Relaxed structures from a DFT study of one Ag atom on free-standing monolayer 1H-MoSe2 with two Se vacancies, one in each face and as close as they can be

They can include metastable forms and reference structures, such as a clean host or a free molecule. Learned potentials proposed many of the starting structures, and made any amorphous part.

A slab (AgMo27Se52, net moment 1 μB), relaxed in r2SCAN+rVV10:
80
Lattice="14.8664 8.5831 0 -14.8664 8.5831 0 0 0 17" pbc="T T F"
Se -1.611 2.81 6.544
Se -4.942 2.881 6.546
Se 4.925 2.869 6.548
Se -3.3 5.728 6.545
Se 3.286 5.703 6.549
Se 6.613 5.744 6.545
Se -6.617 5.752 6.544
Se 9.951 5.769 6.55
Se -8.309 8.614 6.549
Se -4.963 8.615 6.546
Se -1.655 8.605 6.545
Se 1.652 8.597 6.544
Se 4.96 8.598 6.546
Se 8.303 8.613 6.547
Se -6.607 11.475 6.545
Se -3.279 11.5 6.547
Se 0.002 11.479 6.546
Se 3.289 11.48 6.545
Se 6.605 11.468 6.545
Se 1.604 14.4 6.545
Se 1.572 2.756 6.564
Se -0.003 5.719 6.551
Se -9.939 5.758 6.551
Se -11.722 8.608 6.568
Se 11.709 8.635 6.576
Se -1.559 14.434 6.573
Mo 1.414 0.856 8.229
Mo -1.451 0.97 8.223
Mo -6.606 3.84 8.199
Mo -3.29 3.817 8.205
Mo -0.014 3.803 8.216
Mo 3.268 3.786 8.208
Mo 6.596 3.833 8.2
Mo -11.605 6.707 8.214
Mo -8.279 6.703 8.201
Mo -4.956 6.698 8.198
Mo -1.654 6.689 8.201
Mo 1.645 6.683 8.202
Mo 4.947 6.681 8.198
Mo 8.281 6.703 8.2
Mo 11.615 6.728 8.211
Mo -9.977 9.559 8.207
Mo -6.63 9.563 8.198
Mo -3.302 9.577 8.198
Mo 0.001 9.561 8.2
Mo 3.303 9.562 8.198
Mo 6.624 9.555 8.198
Mo 9.962 9.572 8.206
Mo -4.943 12.439 8.2
Mo 1.639 12.443 8.204
Mo 4.945 12.427 8.201
Mo -1.619 12.457 8.205
Mo 0.08 15.451 8.222
Se -4.963 8.616 9.849
Se 4.961 8.598 9.849
Se -1.628 2.833 9.883
Se 1.589 2.784 9.867
Se -4.951 2.886 9.858
Se 4.936 2.875 9.859
Se -3.305 5.735 9.856
Se -0.004 5.734 9.861
Se 3.291 5.712 9.854
Se 6.612 5.745 9.851
Se -9.927 5.751 9.86
Se -6.615 5.752 9.853
Se 9.94 5.763 9.857
Se -11.69 8.607 9.863
Se -8.299 8.613 9.854
Se -1.656 8.607 9.853
Se 1.654 8.599 9.854
Se 8.294 8.611 9.854
Se 11.684 8.633 9.851
Se -6.607 11.473 9.851
Se -3.285 11.494 9.854
Se 0.003 11.47 9.858
Se 3.293 11.474 9.856
Se 6.605 11.466 9.852
Se -1.573 14.414 9.853
Se 1.615 14.375 9.88
Ag 14.83 8.582 10.456

A slab (AgMo27Se52, net moment 1 μB), relaxed in r2SCAN+rVV10:
80
Lattice="14.8664 8.5831 0 -14.8664 8.5831 0 0 0 17" pbc="T T F"
Se 1.625 3.062 6.747
Se -11.391 8.459 6.745
Se 3.273 5.93 6.777
Se -8.09 8.453 6.778
Se 11.554 8.512 6.823
Se -1.718 14.336 6.824
Se -1.617 2.666 6.867
Se 4.788 2.764 6.936
Se -6.546 5.639 6.859
Se -3.274 5.652 6.864
Se 6.539 5.686 6.868
Se 9.834 5.678 6.857
Se -0.028 5.763 6.868
Se -4.911 8.541 6.875
Se -1.663 8.602 6.864
Se 4.938 8.642 6.874
Se 8.241 8.55 6.866
Se 1.609 8.677 6.859
Se -6.671 11.404 6.869
Se -3.34 11.447 6.869
Se 6.616 11.427 6.862
Se 9.936 11.378 6.864
Se -0.045 11.501 6.866
Se 3.257 11.506 6.864
Se 4.978 14.263 6.871
Se 1.502 14.436 6.867
Ag -14.146 8.995 7.235
Mo -3.27 3.72 8.512
Mo -0.048 3.815 8.499
Mo 6.525 3.768 8.515
Mo 3.176 4.167 8.503
Mo -8.178 6.613 8.517
Mo -4.917 6.612 8.524
Mo 8.196 6.639 8.521
Mo 11.492 6.637 8.508
Mo -1.666 6.685 8.52
Mo 4.916 6.723 8.521
Mo 1.636 6.776 8.516
Mo -9.665 9.25 8.505
Mo 13.201 9.236 8.491
Mo -6.584 9.48 8.523
Mo -3.301 9.54 8.528
Mo 6.609 9.539 8.526
Mo 9.914 9.476 8.522
Mo -0.038 9.595 8.526
Mo 3.266 9.602 8.524
Mo -12.006 10.23 8.468
Mo 8.289 12.337 8.525
Mo -5.019 12.364 8.522
Mo -1.702 12.434 8.525
Mo 4.955 12.381 8.519
Mo 1.586 12.477 8.512
Mo 3.28 15.223 8.5
Mo -0.268 15.4 8.494
Se -1.591 2.641 10.123
Se 4.775 2.758 10.07
Se 4.962 14.28 10.15
Se 1.494 14.471 10.123
Se 1.608 2.981 10.183
Se -6.552 5.643 10.187
Se -3.269 5.643 10.176
Se -0.02 5.741 10.152
Se 6.538 5.679 10.171
Se 9.842 5.685 10.175
Se -11.473 8.485 10.187
Se -4.917 8.539 10.177
Se 8.247 8.547 10.182
Se 11.583 8.496 10.211
Se -1.661 8.595 10.188
Se 4.936 8.638 10.176
Se 1.612 8.669 10.186
Se -6.679 11.408 10.172
Se 6.612 11.431 10.187
Se 9.948 11.379 10.177
Se -3.341 11.455 10.184
Se -0.038 11.511 10.179
Se 3.251 11.514 10.175
Se -1.718 14.372 10.214
Se 3.266 5.903 10.253
Se -8.118 8.46 10.255

A slab (Mo27Se52), relaxed in r2SCAN+rVV10:
79
Lattice="14.8664 8.5831 0 -14.8664 8.5831 0 0 0 17" pbc="T T F"
Se -4.941 2.852 6.844
Se 4.94 2.852 6.844
Se -9.95 5.744 6.849
Se -6.616 5.726 6.847
Se -3.292 5.683 6.846
Se -0.001 5.678 6.849
Se 3.29 5.683 6.847
Se 6.615 5.726 6.847
Se 9.948 5.744 6.849
Se -8.301 8.592 6.847
Se -1.652 8.574 6.847
Se 1.65 8.574 6.847
Se 8.298 8.591 6.846
Se -6.601 11.449 6.847
Se 6.599 11.449 6.847
Se -3.277 11.475 6.846
Se -0.001 11.462 6.844
Se 3.275 11.475 6.846
Se -1.594 2.723 6.851
Se 1.592 2.721 6.851
Se -11.714 8.602 6.851
Se -4.957 8.583 6.85
Se 4.954 8.583 6.85
Se 11.712 8.602 6.851
Se -1.561 14.426 6.851
Se 1.56 14.425 6.851
Mo -1.413 0.816 8.5
Mo 1.41 0.814 8.5
Mo -0.001 3.744 8.5
Mo -6.604 3.812 8.5
Mo -3.277 3.76 8.5
Mo 3.275 3.76 8.5
Mo 6.603 3.813 8.5
Mo -11.625 6.711 8.5
Mo -8.283 6.684 8.5
Mo -4.949 6.662 8.5
Mo -1.648 6.651 8.5
Mo 1.646 6.652 8.5
Mo 4.947 6.661 8.5
Mo 8.282 6.684 8.5
Mo 11.624 6.712 8.5
Mo -9.973 9.541 8.5
Mo -6.624 9.537 8.5
Mo -0.001 9.541 8.5
Mo 6.622 9.537 8.5
Mo 9.971 9.54 8.5
Mo -3.296 9.55 8.5
Mo 3.294 9.551 8.5
Mo -4.938 12.414 8.5
Mo -1.619 12.449 8.5
Mo 1.617 12.449 8.5
Mo 4.936 12.414 8.5
Mo 0 15.536 8.5
Se -1.594 2.723 10.149
Se 1.592 2.721 10.149
Se -11.714 8.602 10.149
Se -4.956 8.583 10.149
Se 4.955 8.583 10.149
Se 11.712 8.602 10.149
Se -1.561 14.426 10.149
Se 1.56 14.425 10.149
Se -4.941 2.852 10.156
Se 4.94 2.852 10.156
Se -9.95 5.744 10.151
Se -6.616 5.725 10.152
Se -3.292 5.683 10.153
Se -0.001 5.678 10.151
Se 3.29 5.683 10.153
Se 6.615 5.726 10.153
Se 9.948 5.744 10.151
Se -8.3 8.591 10.153
Se -1.652 8.574 10.152
Se 1.65 8.575 10.152
Se 8.298 8.592 10.153
Se -6.601 11.449 10.153
Se 6.599 11.449 10.152
Se -3.277 11.475 10.153
Se -0.001 11.462 10.156
Se 3.276 11.475 10.153
